Relaxed structures from a DFT study of Se on O's site in SiO2 (P3221)

They can include metastable forms and reference structures, such as a clean host or a free molecule. Learned potentials proposed many of the starting structures, and made any amorphous part.

A periodic cell (O95SeSi48, charge +2, net moment 2 μB), relaxed in HSE06:
144
Lattice="-12.2981 4.2602 0 -2.4596 -12.7805 0 7.3788 4.2602 10.8321" pbc="T T T"
Si -13.501 -6.304 0.005
Si -3.636 -6.274 0.019
Si -10.966 -1.892 0.039
Si -8.581 2.228 0.019
Si -8.543 -6.267 0.051
Si -1.246 -1.993 0.051
O -4.66 -10.326 0.612
O -12.04 -6.074 0.63
O -9.494 -1.634 0.612
O -4.6 -1.568 0.578
O -12.049 2.484 0.612
O -7.158 2.458 0.719
O -7.114 -6.022 0.754
O -2.201 -6.038 0.774
O -7.053 -2.394 1.112
O -9.629 1.629 1.098
O -4.666 1.748 1.134
O -2.207 -11.09 1.157
O -9.575 -6.82 1.158
O -4.641 -6.787 1.161
O -2.197 -2.383 1.288
O -11.938 -2.179 1.32
Si -3.666 -10.807 1.775
Si -11.029 -6.557 1.789
Si -1.132 -6.579 1.816
Si -8.511 -2.206 1.765
Si -3.704 -2.13 1.786
Si -11.058 1.947 1.76
Si -6.096 1.968 1.833
Si -6.072 -6.552 1.857
O -9.085 -3.603 2.336
O -4.349 -3.528 2.255
O -1.389 -8.059 2.364
O 0.594 -3.684 2.391
O -11.567 -7.918 2.454
O -6.559 -7.943 2.502
O -6.574 0.581 2.489
O -1.757 0.656 2.511
O -3.534 -9.601 2.858
O -10.943 -5.391 2.904
O -8.457 -1.164 2.991
O 1.381 -1.247 2.955
O -3.655 -1.111 3.03
O -5.99 3.08 2.999
O -5.908 -5.474 3.057
O -1.283 -5.499 3.244
Si -2.447 -8.614 3.466
Si -9.992 -4.245 3.507
Si -5.011 -4.232 3.533
Si -7.532 -8.549 3.633
Si -7.498 -0.05 3.65
Si -10.011 4.186 3.601
Si -0.124 -4.231 3.699
Si -2.676 0 3.661
O -3.158 -7.216 3.935
O -8.462 -7.388 4.243
O -10.916 -3.12 4.207
O 1.308 1.026 4.261
O -8.427 1.082 4.312
O -3.609 1.116 4.347
Si -2.561 -5.811 4.429
O -3.733 -4.748 4.427
O -5.894 -3.243 4.418
O -1.105 -3.191 4.398
O -1.71 -9.242 4.736
O -9.043 -4.859 4.654
O 0.863 -4.913 4.736
O -9.047 3.592 4.744
O -6.559 -0.714 4.778
O -1.71 -0.657 4.775
O -4.152 3.642 4.837
Si -8.589 -6.227 5.343
Si 1.416 -6.292 5.393
Si -8.521 2.237 5.431
Si 1.255 2.151 5.407
Si -6.021 -2.045 5.495
Si -1.162 -1.978 5.499
Si -3.683 2.239 5.486
O -1.88 -5.891 5.859
O -7.139 -5.929 6.032
O -9.425 -1.794 6.001
O 2.698 2.424 6.046
O -4.579 -1.742 6.139
O 0.313 -1.724 6.075
O -7.078 2.502 6.097
O -2.21 2.499 6.106
Se -4.466 -7.481 6.414
O -7.111 6.082 6.524
O 0.436 -6.756 6.594
O 2.764 -2.486 6.595
O 0.236 1.698 6.573
O -7.019 -2.525 6.668
O -2.131 -2.451 6.689
O -4.645 1.8 6.695
Si -1.035 -6.443 7.153
Si -8.503 -2.285 7.24
Si 1.321 -2.218 7.243
Si 3.737 1.994 7.2
Si -6.368 -6.491 7.299
Si -3.598 -2.229 7.319
Si -6.136 1.962 7.285
Si -1.183 1.994 7.257
O -1.723 -7.78 7.732
O 3.229 -7.922 7.849
O -4.101 -3.635 7.933
O 0.802 -3.601 7.875
O -6.634 0.548 7.857
O 3.303 0.604 7.879
O -4.526 4.954 7.889
O -1.742 0.695 7.999
O -1.073 -5.333 8.306
O 3.78 3.136 8.334
O -1.074 3.223 8.305
O -5.957 -5.414 8.375
O 3.784 -5.427 8.404
O 1.392 -1.104 8.404
O -3.565 -1.118 8.485
O -6.139 3.012 8.518
Si 2.265 -8.525 8.996
Si -0.141 -4.218 9.022
Si -7.56 -0.04 9.042
Si 2.353 0.016 9.044
Si -0.11 4.344 8.955
Si -5.061 -4.247 9.068
Si -5.274 4.215 9.122
Si -2.649 0.02 9.155
O 1.328 -7.385 9.633
O -1.065 5.467 9.6
O -6.061 -3.145 9.658
O -1.064 -3.084 9.686
O 3.861 -3.121 9.697
O 1.442 1.186 9.671
O 6.09 1.034 9.842
O -3.605 1.122 9.854
O -4.137 3.683 10.129
O 0.83 3.707 10.076
O 0.754 -4.89 10.177
O -6.64 -0.654 10.216
O 3.27 -0.622 10.213
O 5.653 3.61 10.151
O -4.199 -4.893 10.26
O -1.676 -0.607 10.272
Si 1.257 -6.281 10.806
Si 1.336 2.347 10.78

A periodic cell (O95SeSi48, charge +1, net moment 1 μB), relaxed in HSE06:
144
Lattice="-12.2981 4.2602 0 -2.4596 -12.7805 0 7.3788 4.2602 10.8321" pbc="T T T"
Si -8.561 -6.261 0.001
Si -11.016 -2.012 0.011
Si -6.117 -2.006 0.001
O -4.622 -10.331 0.52
Se -11.889 3.167 0.507
O -2.186 -5.99 0.645
O -7.005 2.493 0.642
O -11.996 -5.968 0.699
O -7.111 -6.033 0.656
O -9.577 -1.754 0.673
O -4.667 -1.777 0.666
O -2.168 -10.975 1.102
O -9.561 -6.803 1.148
O -4.646 -6.738 1.141
O -2.26 -2.636 1.149
O -12.037 -2.524 1.147
O -7.117 -2.491 1.161
O -9.389 1.63 1.176
O -4.575 1.776 1.192
Si -3.642 -10.759 1.724
Si -10.99 -6.525 1.83
Si -6.098 -6.529 1.807
Si -1.191 -6.529 1.791
Si -3.697 -2.292 1.839
Si -8.56 -2.244 1.823
Si -6.031 2 1.838
Si -10.737 1.841 1.99
O -1.732 -7.904 2.423
O -11.481 0.51 2.417
O -1.643 0.603 2.356
O -11.553 -7.91 2.454
O -6.591 -7.916 2.46
O -9.064 -3.622 2.475
O -4.217 -3.646 2.501
O -6.552 0.619 2.479
O -3.629 -9.641 2.879
O -3.507 -1.148 2.947
O -10.878 -5.436 3.007
O -6.048 -5.43 2.988
O -1.101 -5.424 2.968
O -8.472 -1.104 2.964
O -6 3.124 2.992
O 1.601 -1.353 3.171
Si -7.512 -8.523 3.637
Si -2.667 -8.543 3.568
Si -9.968 -4.269 3.639
Si -0.153 -4.308 3.614
Si -7.511 0.006 3.626
Si -2.56 0.003 3.553
Si -5.133 -4.294 3.658
Si -9.911 4.234 3.686
O -1.037 -3.106 4.203
O 1.274 0.999 4.221
O -8.44 1.178 4.241
O -3.48 1.154 4.189
O -8.43 -7.382 4.305
O -3.568 -7.414 4.274
O -6.066 -3.161 4.313
O -10.921 -3.145 4.287
O -1.733 -9.242 4.677
O -1.603 -0.609 4.695
O -9.013 -4.869 4.79
O -4.167 -4.913 4.789
O 0.789 -4.898 4.771
O -6.617 -0.645 4.798
O -4.12 3.619 4.789
O -8.929 3.716 4.848
Si 1.25 2.173 5.334
Si -3.617 -6.284 5.424
Si 1.314 -6.272 5.429
Si -8.514 -6.248 5.449
Si -1.117 -1.987 5.371
Si -3.578 2.229 5.388
Si -8.48 2.274 5.432
Si -6.107 -2.026 5.458
O 2.762 2.354 5.842
O -2.15 -6.029 6.037
O 0.33 -1.768 6.033
O -7.014 2.465 6.048
O -2.131 2.471 6.046
O -7.068 -6.005 6.118
O -9.535 -1.754 6.075
O -4.64 -1.802 6.079
O -2.147 -2.463 6.512
O -4.572 1.665 6.528
O -4.6 -6.765 6.611
O 0.31 -6.745 6.594
O -7.096 -2.507 6.637
O 2.789 -2.482 6.568
O 0.32 1.744 6.576
O -7.084 6.077 6.608
Si 3.696 2.025 7.105
Si -1.152 -6.5 7.215
Si -3.581 -2.252 7.206
Si 1.327 -2.249 7.207
Si -6.015 1.926 7.186
Si -1.136 1.99 7.22
Si -6.045 -6.498 7.256
Si -8.556 -2.246 7.258
O -1.657 -7.888 7.85
O -6.589 0.574 7.832
O 3.191 -7.871 7.921
O -4.017 -3.654 7.883
O 0.8 -3.619 7.867
O -1.648 0.622 7.888
O 3.238 0.697 7.885
O -4.109 4.916 7.924
O 3.567 3.297 8.092
O 1.389 -1.114 8.348
O -5.915 3.039 8.348
O -5.947 -5.365 8.416
O -1.094 -5.366 8.362
O 3.816 -5.388 8.415
O -3.521 -1.131 8.363
O -1.071 3.129 8.359
Si 2.047 -8.463 8.885
Si -4.974 -4.23 9.035
Si -0.164 -4.222 9.013
Si -7.528 0.019 9.019
Si -2.604 0.01 9.033
Si 2.299 0.029 9.014
Si -5.049 4.203 9.009
Si -0.127 4.259 8.999
O 1.198 -7.3 9.585
O -1.109 -3.076 9.632
O -6.089 5.297 9.61
O -1.049 5.42 9.635
O 3.848 -3.086 9.652
O -5.883 -3.049 9.653
O 1.341 1.139 9.675
O -3.547 1.161 9.655
O 5.206 3.461 10.067
O -4.121 -4.901 10.244
O 0.734 -4.826 10.213
O -6.57 -0.568 10.177
O -1.712 -0.607 10.226
O 3.24 -0.592 10.17
O 0.78 3.643 10.181
O -4.155 3.651 10.225
Si 5.853 2.15 10.674
Si 1.254 -6.229 10.796
Si 3.743 -1.977 10.82
Si -6.034 -1.935 10.818
Si -1.062 6.498 10.82

A periodic cell (O95SeSi48, charge -1, net moment 1 μB), relaxed in HSE06:
144
Lattice="-12.2981 4.2602 0 -2.4596 -12.7805 0 7.3788 4.2602 10.8321" pbc="T T T"
Si -13.437 -6.309 0.02
Si -8.535 2.204 0.023
Si -10.788 -1.762 0.3
O -12.012 2.36 0.473
O -4.591 -10.326 0.639
O -7.13 -5.964 0.598
O -4.618 -1.781 0.609
O -12.014 -6.016 0.697
O -2.166 -5.995 0.686
O -7.077 2.426 0.657
O -4.658 -6.712 1.047
O -2.165 -2.557 1.087
O -9.474 -1.372 1.14
O -2.141 -11.12 1.156
O -9.545 -6.712 1.175
O -7.066 -2.487 1.191
O -9.548 1.751 1.191
O -4.599 1.752 1.151
O -11.966 -2.284 1.283
Si -6.1 -6.457 1.729
Si -11.051 1.997 1.711
Si -3.579 -10.806 1.799
Si -10.983 -6.493 1.839
Si -3.598 -2.272 1.759
Si -6.042 2.004 1.816
Si -1.157 -6.43 1.859
Si -8.42 -2.205 2.008
O -6.572 -7.841 2.408
O -4.102 -3.635 2.441
O -11.513 -7.862 2.51
O -1.626 -7.835 2.498
O -9.03 -3.617 2.478
O 0.742 -3.58 2.484
O -6.521 0.632 2.511
O -1.614 0.603 2.474
O 1.205 -1.007 2.718
O -3.501 -9.629 2.895
O -6.001 -5.341 2.902
O -3.504 -1.138 2.899
O -5.97 3.18 2.91
O -10.907 -5.369 2.998
O -1.177 -5.311 3.023
O -8.155 -1.288 3.297
Si -10.157 4.291 3.506
Si -7.49 -8.474 3.576
Si -2.616 -8.484 3.593
Si -9.968 -4.231 3.633
Si -5.06 -4.232 3.592
Si -0.188 -4.204 3.642
Si -2.607 0.003 3.592
Si -7.343 0.017 3.753
O -3.537 1.19 4.138
O 1.22 1.189 4.144
O -3.581 -7.359 4.221
O -8.404 -7.303 4.21
O -5.939 -3.053 4.249
O -10.905 -3.092 4.278
O -1.099 -3.056 4.292
O -8.368 1.116 4.312
O -9.429 3.513 4.701
O -4.077 3.666 4.709
O -1.752 -9.117 4.796
O -4.169 -4.886 4.766
O 0.757 -4.859 4.773
O -9.016 -4.832 4.791
O -1.775 -0.611 4.83
O -6.34 -0.503 4.897
Si -3.601 2.262 5.348
Si -3.649 -6.265 5.407
Si -8.529 -6.235 5.408
Si 1.286 -6.229 5.429
Si 1.208 2.246 5.365
Si -8.686 2.264 5.398
Si -5.992 -1.974 5.457
Si -1.205 -1.971 5.478
O 2.699 2.455 5.929
O -2.144 2.505 5.997
O -7.113 -6.056 6.141
O -2.195 -6.036 6.06
O -9.576 -1.71 6.097
O 0.242 -1.685 6.112
O -4.563 -1.842 6.159
Se -6.924 3.186 6.32
O -4.614 1.69 6.446
O 2.626 -2.652 6.497
O -7.097 -2.476 6.517
O -7.149 6.072 6.511
O -4.645 -6.777 6.566
O 0.267 -6.743 6.569
O -2.142 -2.564 6.638
O 0.266 1.718 6.558
Si 3.684 2.051 7.131
Si -1.189 -6.531 7.22
Si 1.244 -2.284 7.225
Si -8.523 -2.211 7.207
Si -1.203 1.959 7.199
Si -6.08 -6.578 7.265
Si -3.582 -2.364 7.332
O -1.78 0.616 7.835
O 3.164 0.713 7.842
O -1.693 -7.922 7.85
O -4.12 -3.795 7.856
O -9.028 -3.593 7.861
O 0.677 -3.64 7.868
O -6.323 0.448 7.948
O -4.086 4.801 7.901
Si -4.854 1.225 8.016
O 3.739 3.236 8.214
O -1.103 3.107 8.339
O -6.009 -5.477 8.442
O -1.122 -5.445 8.406
O 3.889 -5.35 8.355
O 1.442 -1.187 8.385
O -3.534 -1.354 8.556
O -5.315 2.638 8.777
Si 2.308 -8.551 8.946
Si -7.418 -0.01 9.028
Si 2.319 0 9.012
Si -2.866 0.132 9.006
Si -0.166 4.225 9.004
Si -5.054 -4.33 9.051
Si -0.191 -4.298 9.053
Si -4.824 4.106 9.164
O 3.967 -3.077 9.616
O 1.423 -7.455 9.712
O -5.954 -3.144 9.669
O 1.347 1.076 9.708
O -6.011 5.105 9.651
O -1.086 5.362 9.679
O -1.12 -3.214 9.762
O -1.743 -0.662 10.04
O 5.686 3.409 9.978
O 0.822 -4.941 10.135
O 3.329 -0.584 10.122
O -4.133 -4.928 10.23
O -3.034 1.32 10.159
O 0.774 3.591 10.153
O -6.639 -0.669 10.282
O -3.817 3.894 10.412
Si 6.203 2.072 10.701
Si 1.335 -6.297 10.825
Si -1.222 -1.951 10.776
Si 3.805 -1.976 10.781
Si 1.291 2.228 10.829

A periodic cell (O95SeSi48, charge -2), relaxed in HSE06:
144
Lattice="-12.2981 4.2602 0 -2.4596 -12.7805 0 7.3788 4.2602 10.8321" pbc="T T T"
Si -6.067 -10.668 0.005
Si -8.464 -6.374 0.048
Si -3.603 -6.257 0.017
Si -1.143 -2.077 0.063
Si -6.037 -1.964 0.05
O -2.149 -6.013 0.649
O -11.847 -5.825 0.637
O -9.472 -1.843 0.647
O -4.69 -10.281 0.738
O -7.017 -6.08 0.677
O -4.619 -1.687 0.728
O -7.305 2.415 0.819
O -9.895 1.742 0.855
O -11.981 -2.362 1.149
O -4.74 1.824 1.127
O -1.977 -10.589 1.24
O -4.57 -6.753 1.211
O -9.492 -6.747 1.231
O -7.024 -2.515 1.207
O -2.156 -2.567 1.286
Si -11.392 1.965 1.55
Si -3.525 -10.773 1.751
Si -10.969 -6.468 1.823
Si -1.135 -6.451 1.821
Si -8.484 -2.293 1.829
Si -6.024 -6.542 1.855
Si -3.588 -2.202 1.857
Si -6.15 2.008 1.857
O -11.603 -7.834 2.376
O -6.571 -7.907 2.499
O -1.618 -7.832 2.484
O -9.003 -3.678 2.461
O -4.196 -3.535 2.54
O -11.415 0.591 2.496
O -6.547 0.619 2.573
O 1.224 -1.096 2.677
O -1.499 0.736 2.659
O -3.57 -9.574 2.888
O -10.885 -5.4 3.028
O -5.979 -5.408 2.996
O -1.08 -5.354 2.997
O -8.435 -1.169 2.981
O -3.484 -1.033 2.968
O -6.038 3.166 2.984
Si -10.144 4.217 3.427
Si -7.546 -8.495 3.641
Si -2.607 -8.508 3.571
Si -9.951 -4.245 3.638
Si -0.091 -4.236 3.617
Si -5.084 -4.247 3.661
Si -7.52 -0.039 3.672
Si -2.546 0.071 3.66
O 1.213 1.06 4.141
O -10.861 -3.063 4.232
O -1.011 -3.065 4.24
O -3.538 -7.377 4.26
O -8.45 -7.327 4.278
O -8.48 1.072 4.312
O -3.538 1.182 4.281
O -6.081 -3.19 4.351
O -9.213 3.55 4.581
O -1.699 -9.191 4.723
O -4.114 -4.875 4.786
O 0.79 -4.867 4.822
O -9.028 -4.832 4.809
O -6.617 -0.68 4.839
O -4.175 3.664 4.814
O -1.716 -0.599 4.87
Si 1.235 2.166 5.312
Si -3.618 -6.268 5.423
Si 1.336 -6.249 5.436
Si -1.133 -1.987 5.418
Si -8.608 2.287 5.358
Si -3.662 2.279 5.445
Si -8.544 -6.222 5.459
Si -6.113 -2.057 5.496
O 2.724 2.281 5.876
O -7.16 2.633 5.995
O -2.163 -6.057 6.065
O -7.086 -5.955 6.086
O -9.53 -1.759 6.132
O -4.626 -1.817 6.07
O 0.291 -1.697 6.104
O -2.242 2.527 6.154
O 0.299 -6.793 6.536
O -2.13 -2.58 6.534
O 0.23 1.719 6.503
O -4.728 1.76 6.538
O -4.643 -6.737 6.575
O 2.738 -2.433 6.578
O -7.113 6.061 6.58
O -7.093 -2.532 6.676
Si -1.138 -6.562 7.201
Si -6.082 -6.449 7.246
Si -3.578 -2.338 7.178
Si -1.172 1.995 7.236
Si -6.18 2.08 7.161
Si 3.694 2.087 7.164
Si -8.573 -2.343 7.315
Si 1.3 -2.193 7.255
O -4.064 -3.732 7.793
O -6.777 0.707 7.752
O 3.17 -7.982 7.866
O -1.648 -7.93 7.863
O 0.771 -3.568 7.9
O -1.702 0.633 7.907
O 3.247 0.705 7.892
O -4.179 4.96 7.853
O 3.578 3.419 8.019
O -1.056 -5.42 8.331
O -3.464 -1.241 8.345
O -6.026 3.168 8.335
O -5.971 -5.325 8.397
O 1.397 -1.073 8.406
O -1.015 3.092 8.399
O 3.844 -5.453 8.459
Si -0.087 -4.344 9.022
Si -5.003 -4.197 9.026
Si -2.536 -0.14 9.045
Si -7.553 0.027 8.994
Si -4.938 4.158 9.027
Si -0.116 4.26 9.039
Si 2.353 0.061 9.051
Si 4.773 4.002 9.084
O -5.695 -2.873 9.62
O -1.048 5.43 9.616
O 3.805 -3.13 9.701
O 1.414 1.181 9.723
O 5.035 2.481 9.666
O 1.352 -7.652 9.841
O -1.033 -3.328 9.831
O -3.811 3.303 9.788
O -3.502 0.801 9.895
O 0.915 -5.058 10.038
O -1.497 -0.791 10.081
O -6.46 -0.465 10.071
O -5.591 5.061 10.126
O -4.07 -4.841 10.164
O 3.252 -0.622 10.203
O 0.766 3.662 10.25
Se 6.67 4.358 10.63
Si -5.924 -1.796 10.809
Si -3.524 2.12 10.809
Si -1.291 6.496 10.809
